Relaxed point defects in AgCuIn2Se4 (I-4)

Each is one defect in a periodic cell, named by the atoms that it adds and removes. Nearby atoms may have rearranged, and its site needn't be the most stable one. Unless it was free, the lattice is the bulk crystal's, which may come from another functional.

In in place of one Cu atom (Ag6Cu5In13Se24, charge +2), loosely relaxed in r2SCAN+rVV10:
48
Lattice="2.9551 -8.8654 -5.9166 2.9551 8.8654 -5.9166 8.8654 -2.9551 5.9166" pbc="T T T"
Cu 5.903 -2.974 -8.875
In 5.909 2.958 -8.87
In 8.921 -0.071 -8.808
Se 4.509 -4.348 -7.489
Se 7.278 -1.579 -7.487
Se 4.409 1.455 -7.39
In 5.975 -5.839 -5.989
Ag 3.01 -2.895 -5.958
In 11.768 -0.088 -5.979
Ag 8.859 -2.974 -5.919
In 5.983 -0.053 -5.86
Ag 8.925 2.873 -5.861
In 5.834 5.973 -5.84
Se 4.431 -7.401 -4.466
Se 13.386 -4.55 -4.361
Se 10.238 -1.384 -4.355
Se 7.477 -4.541 -4.336
Se 4.353 -1.383 -4.343
Se 7.47 1.386 -4.332
Se 4.345 4.509 -4.339
Cu 8.881 -5.924 -2.965
In 11.742 -3.046 -3.046
In 5.989 -2.889 -3.006
Cu 2.972 0.034 -2.974
Cu 8.859 -0.002 -2.951
Cu 8.867 5.9 -2.963
In 5.925 2.964 -2.937
In 11.74 3.033 -2.887
Se 10.254 -10.43 -1.595
Se 7.491 -7.308 -1.577
Se 10.223 -4.525 -1.557
Se 1.606 -1.384 -1.592
Se 4.349 1.396 -1.57
Se 10.234 1.394 -1.574
Se 7.491 4.522 -1.562
Se 7.491 -1.373 -1.542
Se 4.443 -4.425 -1.45
Ag 11.754 5.842 -0.069
In 8.873 -2.941 0
Ag 5.91 0.02 0.007
Ag 11.755 0.061 0.048
In 8.848 2.948 -0.007
Se 10.325 -7.38 1.464
Se 7.298 -4.323 1.541
Se 4.536 -1.572 1.558
Se 10.42 -1.574 1.564
Se 7.307 1.57 1.557
In 8.865 0.005 2.936

One Cu vacancy (Ag12Cu11In24Se48, charge -1), relaxed in r2SCAN+rVV10:
95
Lattice="-8.8654 -8.8654 -5.9166 8.8654 -8.8654 -5.9166 5.9103 -5.9103 11.8333" pbc="T T T"
Ag 0.067 -17.654 -11.748
Se 1.376 -16.063 -10.164
Se -1.283 -16.155 -7.578
Se 1.278 -13.399 -7.577
Ag 2.87 -14.694 -5.984
In 0.035 -11.842 -5.955
In -5.895 -11.823 -5.919
In 5.905 -11.808 -5.899
Ag -2.959 -8.868 -5.902
Ag 2.955 -8.873 -5.906
Se 1.542 -16.341 -4.386
Se -1.553 -13.209 -4.385
Se 4.338 -13.216 -4.36
Se 7.459 -10.422 -4.351
Se 4.353 -7.299 -4.356
Se 4.349 -19.116 -4.338
Se -4.36 -10.44 -4.336
Se 1.545 -10.446 -4.349
Se -1.562 -7.281 -4.34
Cu 2.932 -17.709 -2.971
In -0.004 -14.775 -2.983
In 5.895 -14.781 -2.955
Cu -2.932 -11.833 -2.968
In -0.002 -8.867 -2.961
In -5.949 -8.844 -2.996
Cu -2.986 -5.903 -2.952
Cu 2.954 -11.824 -2.949
Cu 8.857 -11.805 -2.943
In 5.936 -8.823 -2.917
Cu 2.966 -5.911 -2.949
Se 1.572 -19.128 -1.563
Se -4.332 -13.222 -1.567
Se 1.563 -13.228 -1.559
Se 7.477 -13.227 -1.563
Se -1.573 -10.42 -1.558
Se 4.343 -10.416 -1.567
Se -4.366 -7.308 -1.554
Se 1.567 -7.311 -1.559
Se -1.583 -4.508 -1.555
Se 4.357 -4.509 -1.553
Se 4.337 -16.346 -1.55
Se 10.259 -10.421 -1.548
Ag 5.988 -5.993 -0.074
In 2.973 -20.64 0.042
In 2.943 -14.788 0.005
In 8.851 -14.793 0.008
Ag -0.004 -11.82 0.009
Ag 5.902 -11.827 0.003
In -2.98 -8.865 -0.006
In 2.956 -8.873 -0.002
In 8.818 -8.848 -0.035
Ag -0.01 -5.914 0.011
Ag 5.823 -17.812 0.069
Se 4.51 -7.465 1.541
Se 1.392 -16.157 1.581
Se 7.306 -16.188 1.555
Se -1.412 -13.387 1.576
Se 4.504 -13.403 1.569
Se 10.412 -13.398 1.566
Se 1.4 -10.245 1.574
Se 7.306 -10.248 1.568
Se -1.413 -7.495 1.568
Se 1.394 -4.326 1.566
Se 4.522 -19.393 1.668
In 2.987 -17.749 2.927
Cu 5.896 -8.851 2.947
In 8.834 -17.772 3.004
Cu -0.013 -14.772 2.98
Cu 5.924 -14.793 2.957
Cu 11.81 -14.766 2.982
In -2.967 -11.82 2.995
In 2.954 -11.826 2.967
In 8.866 -11.816 2.964
Cu -0.017 -8.875 2.979
In 2.951 -5.906 2.95
Se -1.399 -16.165 4.383
Se 4.517 -16.169 4.362
Se 10.425 -16.187 4.353
Se 1.381 -13.372 4.365
Se 7.292 -13.377 4.358
Se 13.197 -13.376 4.39
Se -1.391 -10.269 4.387
Se 4.528 -10.261 4.355
Se 1.387 -7.466 4.352
Se 7.294 -7.464 4.35
In 5.91 -11.82 5.925
Ag 2.955 -8.862 5.929
Ag 8.864 -8.866 5.922
In 5.912 -5.911 5.92
Ag 2.957 -2.963 5.922
In -0.029 -11.864 5.958
Se 1.544 -10.426 7.471
Se 7.462 -10.435 7.494
Se 4.352 -7.282 7.494
In 5.907 -8.858 8.894

One Ag vacancy (Ag11Cu12In24Se48, charge -1), relaxed in r2SCAN+rVV10:
95
Lattice="-8.8654 -8.8654 -5.9166 8.8654 -8.8654 -5.9166 5.9103 -5.9103 11.8333" pbc="T T T"
Se 1.277 -16.338 -10.437
Cu 0.081 -14.873 -8.968
Se -1.373 -16.171 -7.498
Se 1.383 -13.401 -7.527
In -5.96 -11.754 -5.959
Ag 2.966 -14.756 -5.924
In 0.006 -11.85 -5.943
In 5.993 -11.77 -5.886
Ag 2.972 -8.877 -5.915
Se 7.593 -10.286 -4.502
Se 1.554 -16.339 -4.365
Se -1.561 -13.204 -4.356
Se 4.389 -13.182 -4.372
Se 1.555 -10.46 -4.366
Se -4.372 -10.444 -4.351
Se -1.564 -7.292 -4.355
Se 4.374 -7.297 -4.35
Se 4.356 -19.132 -4.339
Cu 2.95 -17.727 -2.965
In -0.004 -14.778 -2.96
Cu -2.961 -11.817 -2.952
Cu 2.975 -11.826 -2.96
Cu 8.8 -11.747 -3.02
In 0.001 -8.874 -2.973
In 5.977 -8.902 -3.021
In -5.966 -8.831 -3.018
Cu -2.979 -5.896 -2.971
Cu 2.961 -5.908 -2.974
In 5.906 -14.764 -2.95
Se 4.332 -16.326 -1.554
Se -4.338 -13.229 -1.561
Se 1.574 -13.219 -1.564
Se 7.495 -13.2 -1.577
Se -1.567 -10.421 -1.559
Se 4.371 -10.416 -1.585
Se 10.247 -10.423 -1.574
Se -4.359 -7.322 -1.586
Se 1.571 -7.314 -1.575
Se -1.578 -4.499 -1.582
Se 4.313 -4.493 -1.553
Se 1.602 -19.151 -1.548
Ag 0.016 -17.736 -0.002
Ag 5.909 -17.741 0.013
In 2.929 -14.788 0.019
In 8.879 -14.755 0.001
Ag -0.014 -11.835 0.018
Ag 5.908 -11.829 0.008
Ag 11.809 -11.817 -0.007
In -2.982 -8.875 -0.006
In 2.964 -8.878 -0.023
In 8.867 -8.865 -0.02
Ag -0.006 -5.898 -0.01
Ag 5.913 -5.916 -0.023
Se -1.423 -7.476 1.548
Se 4.497 -7.474 1.547
Se 4.512 -19.333 1.566
Se 1.37 -16.151 1.605
Se 7.318 -16.145 1.561
Se -1.408 -13.402 1.576
Se 4.497 -13.395 1.57
Se 10.44 -13.392 1.59
Se 1.401 -10.239 1.559
Se 7.316 -10.24 1.566
Se 1.39 -4.312 1.559
In 2.951 -17.758 2.943
Cu -0.021 -8.857 2.949
Cu 5.893 -8.852 2.949
In 2.939 -5.891 2.938
In 8.886 -17.723 2.961
Cu -0.093 -14.836 3.046
Cu 5.911 -14.773 2.972
Cu 11.895 -14.703 3.032
In -3 -11.874 3.011
In 2.934 -11.829 2.976
In 8.876 -11.81 2.966
Se 4.52 -16.19 4.35
Se 10.464 -16.177 4.349
Se -1.392 -10.276 4.342
Se 1.38 -7.462 4.345
Se 1.355 -13.376 4.355
Se 7.297 -13.366 4.367
Se 4.522 -10.264 4.353
Se 7.293 -7.47 4.356
Se -1.548 -16.063 4.509
Se 13.361 -13.496 4.502
Ag 2.938 -14.779 5.908
In -0.088 -11.873 5.948
In 11.875 -11.896 5.88
In 5.911 -11.805 5.932
Ag 2.949 -8.862 5.931
In 5.902 -5.918 5.934
Se 1.516 -10.46 7.449
Se 7.459 -10.414 7.493
Se 4.343 -7.295 7.495
In 5.949 -8.811 8.929
